Relaxed structures from a DFT study of the reaction O-H* + HfCl4 → O-HfCl3* + HCl (first ligand exchange) on hydroxylated α-Al2O3(0001), with 5.1 terminal OH and 5.1 bridging OH per nm²

They can include metastable forms, forms that only their symmetry keeps from distorting, and reference structures, such as a clean host or a free molecule. Many lattices were held, and may come from another functional. Learned potentials proposed many of the starting structures, and made any amorphous part.

A slab (56 Al, 3 Cl, 27 H, 1 Hf and 98 O atoms), relaxed in r2SCAN+rVV10 with the first 56 atoms held:
185
Lattice="12.5758 0 0 -6.2879 10.891 0 0 0 27.5" pbc="T T F"
H 12.078 0.426 6
H 7.579 1.984 6.002
H 3.086 3.545 6.004
H -1.402 5.098 6.001
H 6.686 6.653 6.001
H 2.189 8.203 6
H -2.3 9.76 6
O 7.993 1.371 6.608
O 3.509 2.935 6.607
O -0.982 4.489 6.608
O 7.103 6.043 6.608
O 2.608 7.594 6.608
O -1.886 9.149 6.608
O 6.199 10.703 6.608
H 1.772 1.181 8.071
H 9.855 2.739 8.071
H 5.36 4.297 8.069
H 0.868 5.855 8.068
H -3.622 7.409 8.069
H 4.464 8.963 8.069
H -0.028 10.52 8.068
Al 7.934 1.521 8.303
Al 3.443 3.078 8.303
Al -1.048 4.633 8.303
Al 7.036 6.189 8.303
Al 2.545 7.744 8.303
Al -1.947 9.3 8.302
Al 6.138 10.855 8.303
O 1.209 1.086 8.858
O 9.293 2.642 8.858
O 4.803 4.198 8.859
O 0.311 5.755 8.858
O -4.18 7.31 8.858
O 3.904 8.866 8.857
O -0.588 10.422 8.857
O 10.981 0.625 9.012
O 3.784 1.529 9.037
O 6.489 2.181 9.012
O -0.707 3.085 9.038
O 1.997 3.737 9.011
O 7.378 4.64 9.038
O -2.493 5.293 9.012
O 2.887 6.196 9.038
O 5.591 6.848 9.012
O -1.605 7.752 9.038
O 1.1 8.405 9.012
O 6.479 9.307 9.038
O -3.392 9.96 9.012
O 1.988 10.864 9.038
Al 5.336 1.127 9.858
Al 0.844 2.683 9.858
Al 8.929 4.239 9.858
Al 4.438 5.794 9.858
Al -0.054 7.351 9.858
Al -4.545 8.906 9.858
Al 3.539 10.462 9.858
Al 2.733 0.525 10.207
Al 10.817 2.077 10.199
Al 6.318 3.633 10.203
Al 1.837 5.188 10.203
Al -2.66 6.743 10.196
Al 5.424 8.299 10.198
Al 0.935 9.854 10.199
O 4.298 0.079 11.117
O 6.74 0.545 11.126
O 9.61 0.964 11.139
O -0.18 1.633 11.099
O 2.259 2.101 11.139
O 5.107 2.505 11.149
O 7.893 3.189 11.096
O 10.332 3.661 11.113
O 0.632 4.073 11.132
O 3.401 4.746 11.101
O 5.843 5.22 11.121
O 8.702 5.635 11.133
O -1.088 6.307 11.089
O 1.351 6.778 11.113
O 4.221 7.193 11.13
O 6.996 7.866 11.102
O -3.139 8.325 11.127
O -0.275 8.747 11.136
O 2.512 9.418 11.092
O 4.957 9.886 11.131
O -4.767 10.298 11.148
Al 8.063 1.555 11.947
Al -0.905 4.675 11.93
Al 2.68 7.778 11.942
Al 12.563 0.01 11.954
Al 3.574 3.123 11.993
Al 7.164 6.226 11.954
Al -1.809 9.325 11.96
Al 8.99 4.144 12.444
Al -4.486 8.803 12.447
Al 3.612 10.375 12.448
Al 5.389 1.037 12.459
Al 0.918 2.595 12.467
Al 4.498 5.698 12.465
Al 0.023 7.242 12.459
O -0.646 3.191 13.229
O 2.958 6.32 13.24
O 8.364 0.082 13.265
O 11.234 0.498 13.281
O 3.854 1.637 13.346
O 6.722 2.035 13.291
O 9.168 2.514 13.307
O 2.227 3.556 13.326
O 4.687 4.043 13.271
O 7.452 4.742 13.255
O -2.266 5.163 13.251
O 0.2 5.623 13.299
O 5.83 6.726 13.287
O 8.257 7.183 13.32
O -1.516 7.866 13.275
O 1.331 8.281 13.275
O 3.784 8.758 13.304
O 6.587 9.419 13.326
O -3.17 9.807 13.287
O -0.707 10.297 13.335
O 1.117 0.967 13.354
Al 2.699 0.483 14.209
Al 10.751 2.098 14.201
Al 6.227 3.633 14.185
Al -2.741 6.728 14.187
Al 5.331 8.312 14.223
Al 0.881 9.838 14.205
Al 1.829 5.163 14.318
Al 8.155 1.479 14.538
Al -0.864 4.597 14.481
Al 2.75 7.689 14.521
Al 7.207 6.118 14.553
Al -1.76 9.271 14.572
Al -6.244 10.864 14.557
Al 3.613 3.097 14.652
O 0.633 4.193 15.328
O 4.29 7.302 15.344
O 7.033 0.4 15.405
O 9.704 1.073 15.378
O 5.206 2.592 15.397
O -2.018 3.556 15.374
O 3.246 4.644 15.448
O 6.044 5.06 15.371
O 8.767 5.729 15.362
O 1.58 6.682 15.386
O -2.908 8.165 15.372
O -0.213 8.858 15.439
O 5.207 9.786 15.424
O -0.322 1.616 15.498
O 7.767 3.065 15.539
O -1.256 6.184 15.475
O 2.379 9.297 15.501
O -4.693 10.462 15.463
O -2.23 10.85 15.515
O 2.471 1.979 15.703
O 6.867 7.694 15.66
Al 5.495 0.956 15.896
Al -4.354 8.822 16.004
Al 9.113 4.188 16.1
Al 4.522 5.688 16.063
Al 0.112 7.257 16.068
Al 3.728 10.403 16.106
H 11.669 1.436 16.253
Al 0.975 2.813 16.3
H 7.128 3.015 16.27
H -1.766 6.038 16.291
H 1.853 9.188 16.31
H 6.267 7.493 16.41
Hf 2.967 0.546 17.411
O 5.098 0.65 17.591
O -3.99 9.398 17.616
H 0.71 4.93 17.706
O 4.822 6.148 17.699
O 0.072 6.771 17.722
O 0.818 3.957 17.83
O 9.077 4.338 17.799
O 3.507 10.436 17.796
Cl 0.636 1.176 18.096
H 5.383 1.074 18.407
Cl 3.455 2.846 18.45
H 9.488 3.722 18.405
H 5.066 5.502 18.365
H 3.937 9.828 18.398
H 1.553 3.791 18.463
H -0.179 7.245 18.513
H -3.769 9.041 18.486
Cl -2.98 10.779 19.786

A slab (56 Al, 3 Cl, 27 H, 1 Hf and 98 O atoms), relaxed in r2SCAN+rVV10 with the first 56 atoms held:
185
Lattice="12.5758 0 0 -6.2879 10.891 0 0 0 27.5" pbc="T T F"
H 12.078 0.426 6
H 7.579 1.984 6.002
H 3.086 3.545 6.004
H -1.402 5.098 6.001
H 6.686 6.653 6.001
H 2.189 8.203 6
H -2.3 9.76 6
O 7.993 1.371 6.608
O 3.509 2.935 6.607
O -0.982 4.489 6.608
O 7.103 6.043 6.608
O 2.608 7.594 6.608
O -1.886 9.149 6.608
O 6.199 10.703 6.608
H 1.772 1.181 8.071
H 9.855 2.739 8.071
H 5.36 4.297 8.069
H 0.868 5.855 8.068
H -3.622 7.409 8.069
H 4.464 8.963 8.069
H -0.028 10.52 8.068
Al 7.934 1.521 8.303
Al 3.443 3.078 8.303
Al -1.048 4.633 8.303
Al 7.036 6.189 8.303
Al 2.545 7.744 8.303
Al -1.947 9.3 8.302
Al 6.138 10.855 8.303
O 1.209 1.086 8.858
O 9.293 2.642 8.858
O 4.803 4.198 8.859
O 0.311 5.755 8.858
O -4.18 7.31 8.858
O 3.904 8.866 8.857
O -0.588 10.422 8.857
O 10.981 0.625 9.012
O 3.784 1.529 9.037
O 6.489 2.181 9.012
O -0.707 3.085 9.038
O 1.997 3.737 9.011
O 7.378 4.64 9.038
O -2.493 5.293 9.012
O 2.887 6.196 9.038
O 5.591 6.848 9.012
O -1.605 7.752 9.038
O 1.1 8.405 9.012
O 6.479 9.307 9.038
O -3.392 9.96 9.012
O 1.988 10.864 9.038
Al 5.336 1.127 9.858
Al 0.844 2.683 9.858
Al 8.929 4.239 9.858
Al 4.438 5.794 9.858
Al -0.054 7.351 9.858
Al -4.545 8.906 9.858
Al 3.539 10.462 9.858
Al 2.732 0.523 10.206
Al 10.817 2.076 10.201
Al 6.32 3.633 10.201
Al 1.834 5.189 10.201
Al -2.658 6.743 10.196
Al 5.424 8.3 10.199
Al 0.935 9.855 10.201
O 4.299 0.076 11.114
O 6.742 0.545 11.129
O 9.609 0.962 11.144
O -0.182 1.634 11.103
O 2.256 2.1 11.135
O 5.109 2.506 11.141
O 7.894 3.188 11.096
O 10.335 3.657 11.116
O 0.63 4.073 11.132
O 3.399 4.749 11.096
O 5.842 5.222 11.117
O 8.704 5.634 11.13
O -1.084 6.305 11.09
O 1.352 6.779 11.116
O 4.219 7.194 11.131
O 6.995 7.867 11.102
O -3.14 8.324 11.125
O -0.274 8.748 11.135
O 2.511 9.421 11.096
O 4.958 9.887 11.136
O -4.769 10.296 11.147
Al -0.904 4.674 11.935
Al 7.164 6.225 11.948
Al 2.679 7.783 11.945
Al 12.563 0.01 11.961
Al 8.063 1.557 11.957
Al 3.576 3.125 11.976
Al -1.808 9.323 11.959
Al 8.993 4.138 12.444
Al -4.488 8.802 12.446
Al 5.392 1.034 12.456
Al 0.919 2.59 12.467
Al 4.495 5.704 12.461
Al 0.027 7.244 12.46
Al 3.607 10.38 12.456
O -0.629 3.192 13.248
O 7.453 4.74 13.248
O -2.259 5.159 13.242
O 2.956 6.328 13.244
O 8.357 0.082 13.285
O 11.231 0.5 13.293
O 1.111 0.949 13.344
O 3.854 1.637 13.318
O 6.72 2.035 13.291
O 9.165 2.51 13.313
O 2.221 3.561 13.318
O 4.684 4.048 13.25
O 0.208 5.626 13.314
O 5.829 6.728 13.285
O 8.257 7.179 13.312
O -1.514 7.866 13.265
O 1.33 8.284 13.28
O 3.785 8.762 13.308
O 6.591 9.416 13.34
O -3.174 9.806 13.286
O -0.708 10.296 13.337
Al 2.701 0.49 14.193
Al 10.749 2.098 14.214
Al 6.22 3.637 14.171
Al -2.734 6.72 14.166
Al 5.331 8.312 14.227
Al 0.87 9.84 14.225
Al 1.837 5.181 14.324
Al -0.848 4.592 14.496
Al 7.211 6.114 14.542
Al 2.749 7.704 14.525
Al 8.142 1.477 14.558
Al 3.599 3.097 14.61
Al -1.758 9.268 14.572
Al -6.244 10.866 14.57
O 6.991 0.417 15.436
O 9.701 1.076 15.397
O 5.184 2.615 15.367
O -2.025 3.56 15.355
O 0.661 4.241 15.386
O 3.253 4.642 15.422
O 6.05 5.063 15.358
O 8.77 5.729 15.356
O 1.592 6.705 15.415
O 4.287 7.301 15.352
O -2.901 8.147 15.351
O -0.214 8.846 15.446
O 5.204 9.789 15.432
O -0.291 1.627 15.508
O 7.758 3.069 15.541
O -1.265 6.179 15.463
O 2.368 9.316 15.495
O -4.688 10.434 15.5
O -2.236 10.833 15.512
O 2.43 1.918 15.584
O 6.865 7.683 15.66
Al 5.443 0.992 15.908
Al 4.531 5.672 16.047
Al -4.339 8.776 16.006
Al 9.112 4.187 16.093
Al 0.098 7.237 16.081
Al 3.726 10.401 16.118
H 11.726 1.45 16.284
Al 1.002 2.843 16.324
H 7.119 3.04 16.271
H -1.81 6.08 16.263
H 1.863 9.185 16.314
H 6.262 7.477 16.405
Hf 2.787 0.515 17.323
O 4.868 0.926 17.578
O -3.907 9.329 17.613
O -0.241 3.568 17.695
H -0.202 4.55 17.714
O 4.936 5.933 17.703
O -0.18 6.737 17.718
O 9.082 4.32 17.795
O 3.382 10.229 17.784
Cl 0.373 0.714 18.114
Cl 2.57 3.019 18.107
H 4.323 6.333 18.321
H 5.135 1.285 18.429
H 9.473 3.66 18.367
H 0.158 7.152 18.511
H -3.657 8.96 18.465
H 4.042 10.272 18.474
H -0.016 3.248 18.582
Cl 3.206 0.158 19.74

A slab (56 Al, 3 Cl, 27 H, 1 Hf and 98 O atoms), relaxed in r2SCAN+rVV10 with the first 56 atoms held:
185
Lattice="12.5758 0 0 -6.2879 10.891 0 0 0 27.5" pbc="T T F"
H 12.078 0.426 6.001
H 7.579 1.984 6.002
H 3.086 3.545 6.004
H -1.402 5.098 6.001
H 6.686 6.653 6.001
H 2.189 8.203 6
H -2.3 9.76 6
O 7.993 1.37 6.608
O 3.509 2.935 6.608
O -0.982 4.489 6.608
O 7.103 6.042 6.608
O 2.608 7.594 6.608
O -1.886 9.149 6.608
O 6.199 10.703 6.608
H 1.772 1.181 8.071
H 9.855 2.739 8.071
H 5.36 4.297 8.069
H 0.868 5.855 8.068
H -3.622 7.409 8.068
H 4.464 8.963 8.068
H -0.028 10.52 8.068
Al 7.934 1.521 8.303
Al 3.443 3.078 8.302
Al -1.048 4.634 8.303
Al 7.036 6.189 8.303
Al 2.545 7.744 8.302
Al -1.947 9.3 8.302
Al 6.138 10.856 8.303
O 1.209 1.086 8.858
O 9.294 2.642 8.858
O 4.803 4.198 8.859
O 0.311 5.755 8.858
O -4.18 7.31 8.858
O 3.904 8.866 8.857
O -0.588 10.422 8.856
O 10.981 0.625 9.012
O 3.784 1.529 9.038
O 6.489 2.181 9.012
O -0.707 3.085 9.038
O 1.997 3.737 9.012
O 7.378 4.64 9.038
O -2.493 5.293 9.012
O 2.887 6.196 9.038
O 5.591 6.848 9.012
O -1.605 7.752 9.038
O 1.1 8.405 9.012
O 6.479 9.307 9.038
O -3.392 9.96 9.012
O 1.988 10.864 9.038
Al 5.336 1.127 9.858
Al 0.844 2.683 9.858
Al 8.929 4.239 9.858
Al 4.438 5.794 9.858
Al -0.054 7.351 9.858
Al -4.545 8.906 9.858
Al 3.54 10.462 9.858
Al 2.731 0.525 10.205
Al 10.817 2.078 10.2
Al 6.319 3.633 10.202
Al 1.836 5.189 10.204
Al -2.659 6.743 10.196
Al 5.423 8.298 10.199
Al 0.936 9.854 10.199
O 4.297 0.081 11.11
O 6.741 0.547 11.12
O 9.612 0.964 11.136
O -0.18 1.634 11.099
O 2.257 2.101 11.137
O 5.107 2.508 11.147
O 7.893 3.19 11.095
O 10.332 3.663 11.114
O 0.632 4.074 11.134
O 3.401 4.746 11.105
O 5.843 5.219 11.123
O 8.702 5.634 11.135
O -1.086 6.304 11.089
O 1.352 6.777 11.118
O 4.22 7.19 11.136
O 6.995 7.865 11.103
O -3.142 8.326 11.123
O -0.273 8.746 11.135
O 2.513 9.416 11.094
O 4.957 9.884 11.132
O -4.768 10.298 11.146
Al 8.065 1.556 11.942
Al -0.906 4.672 11.935
Al 12.564 0.009 11.953
Al 3.573 3.12 11.991
Al 7.163 6.226 11.956
Al 2.68 7.778 11.953
Al -1.81 9.328 11.951
Al 8.991 4.145 12.445
Al -4.486 8.803 12.446
Al 3.614 10.372 12.449
Al 5.39 1.04 12.453
Al 0.916 2.594 12.467
Al 4.496 5.695 12.469
Al 0.021 7.243 12.459
O -0.649 3.195 13.229
O 8.366 0.079 13.255
O 11.236 0.498 13.278
O 3.855 1.64 13.337
O 6.725 2.035 13.285
O 9.171 2.515 13.302
O 2.228 3.554 13.323
O 4.69 4.042 13.282
O 7.453 4.742 13.262
O -2.265 5.167 13.259
O 0.199 5.627 13.308
O 2.956 6.316 13.259
O 5.828 6.722 13.291
O 8.255 7.182 13.319
O -1.524 7.864 13.261
O 1.337 8.271 13.281
O 3.779 8.753 13.313
O 6.584 9.418 13.319
O -3.173 9.809 13.281
O -0.709 10.303 13.312
O 1.117 0.969 13.356
Al 2.701 0.486 14.212
Al 10.754 2.1 14.202
Al 6.237 3.626 14.195
Al -2.74 6.733 14.187
Al 5.329 8.31 14.218
Al 0.877 9.84 14.187
Al 1.815 5.159 14.304
Al 8.162 1.479 14.528
Al -0.873 4.605 14.496
Al 3.626 3.087 14.645
Al 7.208 6.117 14.556
Al 2.743 7.683 14.551
Al -1.76 9.274 14.553
Al -6.246 10.859 14.554
O 0.626 4.169 15.315
O 7.048 0.398 15.39
O 9.708 1.073 15.365
O 5.214 2.574 15.402
O -2.021 3.554 15.379
O 3.234 4.635 15.449
O 6.048 5.061 15.385
O 8.771 5.732 15.367
O 1.571 6.667 15.434
O 4.298 7.295 15.362
O -2.904 8.168 15.364
O -0.208 8.875 15.375
O 5.203 9.779 15.42
O -0.312 1.604 15.503
O 7.765 3.065 15.527
O -1.238 6.192 15.511
O 2.384 9.29 15.532
O -4.697 10.465 15.461
O -2.231 10.846 15.497
O 6.874 7.706 15.645
O 2.507 1.966 15.697
Al 5.508 0.928 15.89
Al -4.344 8.83 15.997
Al 9.109 4.186 16.103
Al 4.521 5.673 16.062
Al 0.104 7.315 16.101
Al 3.732 10.411 16.11
H 11.683 1.433 16.264
Al 1.017 2.792 16.275
H 7.146 2.997 16.273
H -1.784 6.085 16.31
H 1.826 9.201 16.324
H 6.242 7.558 16.375
H 1.798 4.83 17.136
Hf 3.016 0.524 17.431
O 5.139 0.494 17.569
O 1.407 4.09 17.642
O -4.008 9.404 17.617
O 4.638 6.023 17.743
O 9.027 4.305 17.8
O -0.09 7.388 17.79
O 3.586 10.541 17.801
Cl 0.713 1.374 18.127
H 2.143 3.771 18.237
H 5.477 0.831 18.406
H 9.402 3.679 18.419
H 4.889 5.347 18.375
H 0.28 6.798 18.444
H 3.943 9.916 18.432
Cl 3.76 2.757 18.505
H -3.736 9.013 18.458
Cl -3.015 10.767 19.794

A slab (56 Al, 3 Cl, 27 H, 1 Hf and 98 O atoms), relaxed in r2SCAN+rVV10 with the first 56 atoms held:
185
Lattice="12.5758 0 0 -6.2879 10.891 0 0 0 27.5" pbc="T T F"
H 12.078 0.426 6.001
H 7.579 1.984 6.002
H 3.086 3.545 6.004
H -1.402 5.098 6.001
H 6.686 6.653 6.001
H 2.189 8.203 6
H -2.3 9.76 6
O 7.993 1.37 6.608
O 3.509 2.935 6.608
O -0.982 4.489 6.608
O 7.103 6.042 6.608
O 2.608 7.594 6.608
O -1.886 9.149 6.608
O 6.199 10.703 6.608
H 1.772 1.181 8.071
H 9.855 2.739 8.071
H 5.36 4.297 8.069
H 0.868 5.855 8.068
H -3.622 7.409 8.068
H 4.464 8.963 8.068
H -0.028 10.52 8.068
Al 7.934 1.521 8.303
Al 3.443 3.078 8.302
Al -1.048 4.634 8.303
Al 7.036 6.189 8.303
Al 2.545 7.744 8.302
Al -1.947 9.3 8.302
Al 6.138 10.856 8.303
O 1.209 1.086 8.858
O 9.294 2.642 8.858
O 4.803 4.198 8.859
O 0.311 5.755 8.858
O -4.18 7.31 8.858
O 3.904 8.866 8.857
O -0.588 10.422 8.856
O 10.981 0.625 9.012
O 3.784 1.529 9.038
O 6.489 2.181 9.012
O -0.707 3.085 9.038
O 1.997 3.737 9.012
O 7.378 4.64 9.038
O -2.493 5.293 9.012
O 2.887 6.196 9.038
O 5.591 6.848 9.012
O -1.605 7.752 9.038
O 1.1 8.405 9.012
O 6.479 9.307 9.038
O -3.392 9.96 9.012
O 1.988 10.864 9.038
Al 5.336 1.127 9.858
Al 0.844 2.683 9.858
Al 8.929 4.239 9.858
Al 4.438 5.794 9.858
Al -0.054 7.351 9.858
Al -4.545 8.906 9.858
Al 3.54 10.462 9.858
Al 2.733 0.521 10.204
Al 10.815 2.077 10.205
Al 6.327 3.627 10.203
Al 1.835 5.188 10.199
Al -2.655 6.746 10.199
Al 5.417 8.303 10.193
Al 0.934 9.855 10.2
O 4.303 0.081 11.099
O 6.74 0.549 11.125
O 9.611 0.981 11.138
O -0.189 1.647 11.109
O 2.252 2.103 11.136
O 5.122 2.516 11.143
O 7.91 3.188 11.106
O 3.404 4.735 11.095
O 5.844 5.211 11.119
O 8.718 5.632 11.147
O -1.089 6.294 11.109
O 1.346 6.759 11.109
O 4.214 7.178 11.117
O 6.991 7.866 11.083
O -3.142 8.332 11.119
O -0.285 8.741 11.124
O 2.507 9.421 11.082
O 4.948 9.895 11.112
O -4.773 10.305 11.144
O 10.346 3.67 11.154
O 0.628 4.07 11.158
Al 7.159 6.234 11.927
Al 2.675 7.782 11.941
Al -1.808 9.342 11.949
Al 12.544 0.01 11.957
Al 8.068 1.545 11.961
Al 3.584 3.105 11.958
Al -0.901 4.67 11.976
Al 4.497 5.702 12.446
Al -4.497 8.833 12.435
Al 5.422 1.012 12.475
Al 0.907 2.588 12.468
Al 9.001 4.149 12.466
Al 0.018 7.258 12.452
Al 3.596 10.359 12.457
O 8.361 0.12 13.244
O 2.97 6.288 13.243
O 1.325 8.251 13.223
O 3.811 8.708 13.229
O 11.216 0.486 13.279
O 1.082 0.964 13.341
O 3.875 1.622 13.279
O 6.748 2.062 13.292
O -0.628 3.204 13.327
O 2.232 3.586 13.325
O 4.669 4.064 13.308
O 7.453 4.746 13.251
O 0.197 5.626 13.344
O 5.822 6.711 13.266
O 8.228 7.201 13.268
O -1.541 7.83 13.256
O 6.546 9.409 13.275
O -3.157 9.816 13.273
O -0.697 10.272 13.326
O 9.2 2.571 13.399
O -2.237 5.182 13.359
Al -2.818 6.794 14.14
Al 2.668 0.482 14.207
Al 10.763 2.046 14.24
Al 6.244 3.636 14.183
Al 1.806 5.198 14.216
Al 5.318 8.3 14.211
Al 0.923 9.802 14.3
Al 7.187 6.156 14.508
Al 2.74 7.735 14.526
Al -1.729 9.228 14.538
Al 8.15 1.463 14.573
Al 3.672 3.021 14.565
Al -0.812 4.682 14.593
Al 6.304 10.762 14.561
O 8.757 5.774 15.294
O 4.294 7.265 15.337
O 2.335 9.264 15.318
O 6.979 0.427 15.404
O 9.697 1.05 15.402
O 2.563 1.92 15.431
O 5.228 2.615 15.372
O 0.713 4.109 15.428
O 6.088 5.067 15.369
O 1.632 6.614 15.354
O -2.905 8.169 15.36
O -0.243 8.778 15.374
O 5.126 9.75 15.425
O -4.701 10.384 15.376
O -0.347 1.466 15.537
O -2.11 10.811 15.549
O -1.89 3.606 15.577
O 3.292 4.606 15.588
O 6.86 7.729 15.559
O 7.824 3.085 15.655
Al 1.07 2.503 15.98
Al 9.124 4.285 16.048
Al 5.532 1.055 16.11
Al 4.656 5.742 16.108
O -0.9 5.957 16.134
Al -4.338 8.83 16.104
Al 3.54 10.276 16.056
Al 0.286 7.331 16.171
H 11.65 1.39 16.337
H 6.298 7.608 16.348
H 7.161 3.011 16.364
H 2.704 4.595 16.381
H -2.64 10.694 16.358
Hf -0.773 4.408 17.585
H 1.626 8.909 17.619
O 0.716 2.786 17.67
O 9.612 4.712 17.665
O 0.926 8.186 17.717
O 3.065 9.958 17.706
O 5.414 1.174 17.803
O 4.983 5.853 17.774
O -4.306 9.012 17.795
Cl 1.558 5.398 18.16
H 0.398 2.084 18.257
Cl 10.716 2.107 18.333
H 1.297 7.518 18.329
H 5.827 0.569 18.418
H 4.387 6.221 18.427
H -3.902 8.387 18.398
H 3.342 10.497 18.45
H 9.259 4.526 18.538
Cl -1.144 5.282 19.768
